Relaxed surfaces of Ti2ON (P4/mmm)

Miller indices refer to the conventional cell with roughly a = 3.0 Å, c = 4.3 Å. A slab's termination, or an adsorbate's site, needn't be the most stable one. Unless it was free, the lattice is the bulk crystal's, which may come from another functional.

A (110) slab (4 N, 4 O and 8 Ti atoms), relaxed in RPBE with the first 8 atoms held:
16
Lattice="4.2934 0 0 0 4.2943 0 0 0 21.1415" pbc="T T F"
Ti 0 0 9.497
O 2.147 0 9.497
N 0 2.147 9.497
Ti 2.147 2.147 9.497
N 0 0 11.644
Ti 2.147 0 11.644
Ti 0 2.147 11.644
O 2.147 2.147 11.644
N 0 0 7.232
O 2.147 2.147 7.244
Ti 2.147 0 7.466
Ti 0 2.147 7.507
Ti 0 0 13.635
Ti 2.147 2.147 13.676
O 2.147 0 13.897
N 0 2.147 13.909

A (110) slab (4 N, 4 O and 8 Ti atoms), relaxed in RPBE with the first 8 atoms held:
16
Lattice="4.2934 0 0 0 4.2943 0 0 0 21.1415" pbc="T T F"
N 0 0 5.982
O 2.147 2.147 5.994
Ti 2.147 0 6.216
Ti 0 2.147 6.257
Ti 0 0 8.247
O 2.147 0 8.247
N 0 2.147 8.247
Ti 2.147 2.147 8.247
N 0 0 10.391
Ti 0 2.147 10.391
O 2.147 2.147 10.37
Ti 2.147 0 10.575
Ti 0 0 12.414
Ti 2.147 2.147 12.439
O 2.147 0 12.73
N 0 2.147 12.68

A (110) slab with N added as an adsorbate (9 N, 8 O and 16 Ti atoms), relaxed in RPBE with the first 16 atoms held:
33
Lattice="4.2934 4.2943 0 -4.2934 4.2943 0 0 0 21.1415" pbc="T T F"
N 0 0 5.982
O -2.147 2.147 5.994
O 2.147 2.147 5.994
N 0 4.294 5.982
Ti -2.147 4.294 6.216
Ti 2.147 4.294 6.216
Ti 0 2.147 6.257
Ti 0 6.442 6.257
Ti 0 0 8.247
Ti -2.147 2.147 8.247
N 0 2.147 8.247
Ti 2.147 2.147 8.247
O -2.147 4.294 8.247
Ti 0 4.294 8.247
O 2.147 4.294 8.247
N 0 6.442 8.247
Ti 0.057 6.5 10.348
Ti -0.047 2.129 10.367
Ti -2.147 4.238 10.374
N 0.012 4.297 10.365
O -2.138 6.408 10.372
O 2.152 6.405 10.392
N -0.015 0.027 10.489
Ti 2.143 4.224 10.65
Ti 2.156 2.276 12.434
Ti 0.101 4.237 12.369
O -2.063 4.332 12.35
N -0.067 6.399 12.475
N 0.007 2.213 12.632
Ti -0.126 0.153 12.749
O 2.12 4.387 12.842
Ti 1.664 6.915 13.361
N -3.538 3.731 14.359

A (110) slab with N added as an adsorbate (9 N, 8 O and 16 Ti atoms), relaxed in RPBE with the first 16 atoms held:
33
Lattice="4.2934 4.2943 0 -4.2934 4.2943 0 0 0 21.1415" pbc="T T F"
N 0 0 5.982
O -2.147 2.147 5.994
O 2.147 2.147 5.994
N 0 4.294 5.982
Ti -2.147 4.294 6.216
Ti 2.147 4.294 6.216
Ti 0 2.147 6.257
Ti 0 6.442 6.257
Ti 0 0 8.247
Ti -2.147 2.147 8.247
N 0 2.147 8.247
Ti 2.147 2.147 8.247
O -2.147 4.294 8.247
Ti 0 4.294 8.247
O 2.147 4.294 8.247
N 0 6.442 8.247
N 0 0 10.399
O -2.147 2.147 10.383
Ti 0.043 2.147 10.368
O 2.147 2.147 10.363
N 0 4.294 10.399
Ti -0.043 6.442 10.368
Ti -2.147 4.262 10.55
Ti 2.147 4.327 10.55
Ti 0 0 12.429
Ti 0 4.294 12.429
Ti -2.147 2.147 12.456
N -0.045 2.147 12.554
O -2.147 4.303 12.623
O 2.147 4.285 12.623
N 0.045 6.442 12.554
Ti 2.147 2.147 13.262
N 2.147 2.147 14.886

A (110) slab (8 N, 8 O and 16 Ti atoms), relaxed in RPBE with the first 16 atoms held:
32
Lattice="4.2934 4.2943 0 -4.2934 4.2943 0 0 0 21.1415" pbc="T T F"
N 0 0 5.982
O -2.147 2.147 5.994
O 2.147 2.147 5.994
N 0 4.294 5.982
Ti -2.147 4.294 6.216
Ti 2.147 4.294 6.216
Ti 0 2.147 6.257
Ti 0 6.442 6.257
Ti 0 0 8.247
Ti -2.147 2.147 8.247
N 0 2.147 8.247
Ti 2.147 2.147 8.247
O -2.147 4.294 8.247
Ti 0 4.294 8.247
O 2.147 4.294 8.247
N 0 6.442 8.247
N -0.005 0.011 10.387
Ti -0.002 2.165 10.374
N -0.004 4.307 10.386
O -2.149 6.365 10.367
O 2.147 6.364 10.366
Ti -0.001 6.458 10.377
Ti -2.149 4.219 10.569
Ti 2.143 4.219 10.568
Ti -0.007 0.01 12.405
Ti -2.156 2.209 12.429
Ti 2.146 2.198 12.428
Ti 0 4.304 12.405
N -0.005 2.159 12.658
O -2.151 4.322 12.726
O 2.141 4.321 12.723
N -0.003 6.455 12.66

A (110) slab with H added as an adsorbate (1 H, 8 N, 8 O and 16 Ti atoms), relaxed in RPBE with the first 16 atoms held:
33
Lattice="4.2934 4.2943 0 -4.2934 4.2943 0 0 0 21.1415" pbc="T T F"
N 0 0 5.984
O -2.147 2.147 5.994
O 2.147 2.147 5.994
N 0 4.294 5.984
Ti -2.147 4.294 6.217
Ti 2.147 4.294 6.217
Ti 0 2.147 6.258
Ti 0 6.442 6.258
Ti 0 0 8.247
Ti -2.147 2.147 8.247
N 0 2.147 8.247
Ti 2.147 2.147 8.247
O -2.147 4.294 8.247
Ti 0 4.294 8.247
O 2.147 4.294 8.247
N 0 6.442 8.247
Ti 0.016 2.146 10.372
O -2.147 2.162 10.36
O 2.147 2.163 10.373
N 0.001 4.293 10.394
N 4.292 4.293 10.394
Ti -0.016 6.44 10.372
Ti -2.147 4.311 10.546
Ti 2.147 4.304 10.564
Ti 0.001 4.294 12.418
Ti 4.293 4.294 12.418
Ti 2.147 6.425 12.428
N -0.001 2.147 12.605
N 0.001 6.442 12.605
O -2.147 4.276 12.683
O 2.147 4.299 12.7
Ti -2.147 6.439 12.723
H -2.147 6.438 14.465

A (110) slab with Cl added as an adsorbate (1 Cl, 8 N, 8 O and 16 Ti atoms), relaxed in RPBE with the first 16 atoms held:
33
Lattice="4.2934 4.2943 0 -4.2934 4.2943 0 0 0 21.1415" pbc="T T F"
N 0 0 5.984
O -2.147 2.147 5.994
O 2.147 2.147 5.994
N 0 4.294 5.984
Ti -2.147 4.294 6.217
Ti 2.147 4.294 6.217
Ti 0 2.147 6.258
Ti 0 6.442 6.258
Ti 0 0 8.247
Ti -2.147 2.147 8.247
N 0 2.147 8.247
Ti 2.147 2.147 8.247
O -2.147 4.294 8.247
Ti 0 4.294 8.247
O 2.147 4.294 8.247
N 0 6.442 8.247
Ti 0.012 2.153 10.342
Ti -0.012 6.448 10.342
Ti 2.147 4.243 10.399
N -4.282 4.3 10.389
N -0.012 4.3 10.389
O 2.147 6.415 10.388
O -2.147 6.401 10.456
Ti -2.147 4.264 10.641
Ti -2.147 2.281 12.447
Ti -4.24 4.293 12.404
Ti -0.053 4.293 12.404
O 2.147 4.306 12.462
N -0.01 2.146 12.551
N 0.01 6.44 12.551
O -2.147 4.291 12.823
Ti -2.147 6.357 12.765
Cl 2.147 2.309 15.065

A (110) slab (8 N, 8 O and 16 Ti atoms), relaxed in RPBE with the first 16 atoms held:
32
Lattice="4.2934 4.2943 0 -4.2934 4.2943 0 0 0 21.1415" pbc="T T F"
N 0 0 5.984
O -2.147 2.147 5.994
O 2.147 2.147 5.994
N 0 4.294 5.984
Ti -2.147 4.294 6.217
Ti 2.147 4.294 6.217
Ti 0 2.147 6.258
Ti 0 6.442 6.258
Ti 0 0 8.247
Ti -2.147 2.147 8.247
N 0 2.147 8.247
Ti 2.147 2.147 8.247
O -2.147 4.294 8.247
Ti 0 4.294 8.247
O 2.147 4.294 8.247
N 0 6.442 8.247
N 0.001 0.003 10.388
Ti 0.001 2.152 10.38
N -0.001 4.297 10.388
O -2.147 6.416 10.367
Ti -0.001 6.446 10.38
O 2.147 6.417 10.368
Ti -2.147 4.27 10.58
Ti 2.147 4.269 10.571
Ti 0.003 0.003 12.409
Ti -2.147 2.168 12.434
Ti 2.147 2.164 12.433
Ti -0.003 4.297 12.409
N 0 2.151 12.667
O -2.147 4.303 12.742
O 2.147 4.303 12.729
N 0 6.446 12.667

A (110) slab with C added as an adsorbate (1 C, 8 N, 8 O and 16 Ti atoms), relaxed in RPBE with the first 16 atoms held:
33
Lattice="4.2934 4.2943 0 -4.2934 4.2943 0 0 0 21.1415" pbc="T T F"
N 0 0 5.982
O -2.147 2.147 5.994
O 2.147 2.147 5.994
N 0 4.294 5.982
Ti -2.147 4.294 6.216
Ti 2.147 4.294 6.216
Ti 0 2.147 6.257
Ti 0 6.442 6.257
Ti 0 0 8.247
Ti -2.147 2.147 8.247
N 0 2.147 8.247
Ti 2.147 2.147 8.247
O -2.147 4.294 8.247
Ti 0 4.294 8.247
O 2.147 4.294 8.247
N 0 6.442 8.247
Ti 0 6.441 10.324
Ti 0 2.146 10.358
N 0 4.314 10.411
O -2.139 6.444 10.425
O 2.139 6.444 10.425
N 0 8.568 10.41
Ti -2.148 4.296 10.559
Ti 2.148 4.296 10.559
N 0 2.147 12.306
Ti 0 4.361 12.481
Ti 0 8.518 12.48
Ti -2.077 6.434 12.562
Ti 2.077 6.434 12.562
O -2.147 4.287 12.682
O 2.147 4.287 12.682
N 0 6.441 12.707
C 0 2.143 13.646

A (110) slab with C added as an adsorbate (1 C, 8 N, 8 O and 16 Ti atoms), relaxed in RPBE with the first 16 atoms held:
33
Lattice="4.2934 4.2943 0 -4.2934 4.2943 0 0 0 21.1415" pbc="T T F"
N 0 0 5.982
O -2.147 2.147 5.994
O 2.147 2.147 5.994
N 0 4.294 5.982
Ti -2.147 4.294 6.216
Ti 2.147 4.294 6.216
Ti 0 2.147 6.257
Ti 0 6.442 6.257
Ti 0 0 8.247
Ti -2.147 2.147 8.247
N 0 2.147 8.247
Ti 2.147 2.147 8.247
O -2.147 4.294 8.247
Ti 0 4.294 8.247
O 2.147 4.294 8.247
N 0 6.442 8.247
Ti -0.001 2.146 10.309
Ti 0 6.441 10.331
N -0.014 0.022 10.417
O -2.136 2.138 10.45
N 0.013 4.272 10.417
O 2.134 2.157 10.45
Ti -2.147 4.295 10.453
Ti 2.147 4.294 10.675
N -0.001 6.441 12.284
O -2.149 4.293 12.533
Ti 0.042 4.259 12.49
Ti 4.25 4.33 12.49
Ti 2.124 2.239 12.595
Ti 2.168 6.347 12.595
N 0 2.147 12.675
O 2.147 4.292 12.849
C -0.001 6.435 13.641

A (110) slab with O added as an adsorbate (8 N, 9 O and 16 Ti atoms), relaxed in RPBE with the first 16 atoms held:
33
Lattice="4.2934 4.2943 0 -4.2934 4.2943 0 0 0 21.1415" pbc="T T F"
N 0 0 5.982
O -2.147 2.147 5.994
O 2.147 2.147 5.994
N 0 4.294 5.982
Ti -2.147 4.294 6.216
Ti 2.147 4.294 6.216
Ti 0 2.147 6.257
Ti 0 6.442 6.257
Ti 0 0 8.247
Ti -2.147 2.147 8.247
N 0 2.147 8.247
Ti 2.147 2.147 8.247
O -2.147 4.294 8.247
Ti 0 4.294 8.247
O 2.147 4.294 8.247
N 0 6.442 8.247
Ti -0.035 2.125 10.354
O -2.147 2.188 10.406
O 2.147 2.204 10.383
N -0.008 4.277 10.386
Ti 2.147 4.36 10.424
Ti 0.035 6.419 10.354
N 0.007 8.571 10.386
Ti -2.147 4.373 10.611
Ti -4.245 4.289 12.397
Ti -0.049 4.289 12.397
Ti -2.147 6.288 12.444
O 2.146 4.307 12.491
N 0.003 2.121 12.568
N -0.003 6.415 12.568
O -2.147 4.19 12.75
Ti 2.146 6.383 13.175
O 2.145 6.252 14.805
